Relaxed crystal structures

NaInSe2 (I-42d), relaxed in r2SCANh:
{"group": "I-42d", "cell": {"a": 6.737, "c": 10.656}, "sites": [["Na", "4a", 0, 0, 0], ["In", "4b", 0, 0, 0.5], ["Se", "8d", 0.2861, 0.25, 0.125]]}

KInSe2 (I-42d), relaxed in r2SCANh:
{"group": "I-42d", "cell": {"a": 7.53, "c": 9.196}, "sites": [["K", "4a", 0, 0, 0], ["In", "4b", 0, 0, 0.5], ["Se", "8d", 0.3208, 0.25, 0.125]]}

CsInSe2 (I-42d), relaxed in r2SCANh:
{"group": "I-42d", "cell": {"a": 7.959, "c": 9.148}, "sites": [["Cs", "4a", 0, 0, 0], ["In", "4b", 0, 0, 0.5], ["Se", "8d", 0.3478, 0.25, 0.125]]}

CsInSe2 (C2/c), relaxed in r2SCANh:
{"group": "C2/c", "cell": {"a": 8.295, "b": 12.419, "c": 6.649, "beta": 116.21}, "sites": [["Cs", "4e", 0, 0.3622, 0.25], ["In", "4e", 0, 0.9922, 0.25], ["Se", "8f", 0.1945, 0.1106, 0.1179]]}

SrTiN2 (I-42d), relaxed in r2SCANh:
{"group": "I-42d", "cell": {"a": 5.601, "c": 7.894}, "sites": [["Sr", "4a", 0, 0, 0], ["Ti", "4b", 0, 0, 0.5], ["N", "8d", 0.3457, 0.25, 0.125]]}

LaGaN2 (I-42d), relaxed in r2SCANh:
{"group": "I-42d", "cell": {"a": 5.673, "c": 7.182}, "sites": [["La", "4a", 0, 0, 0], ["Ga", "4b", 0, 0, 0.5], ["N", "8d", 0.3187, 0.25, 0.125]]}

KTaN2 (I-42d), relaxed in r2SCANh:
{"group": "I-42d", "cell": {"a": 5.825, "c": 8.614}, "sites": [["K", "4a", 0, 0, 0], ["Ta", "4b", 0, 0, 0.5], ["N", "8d", 0.3859, 0.25, 0.125]]}

CsScTe2 (I-42d), relaxed in r2SCANh:
{"group": "I-42d", "cell": {"a": 8.465, "c": 10.246}, "sites": [["Cs", "4a", 0, 0, 0], ["Sc", "4b", 0, 0, 0.5], ["Te", "8d", 0.3509, 0.25, 0.125]]}

RbInSe2 (I-42d), relaxed in r2SCANh:
{"group": "I-42d", "cell": {"a": 7.743, "c": 9.099}, "sites": [["Rb", "4a", 0, 0, 0], ["In", "4b", 0, 0, 0.5], ["Se", "8d", 0.3334, 0.25, 0.125]]}
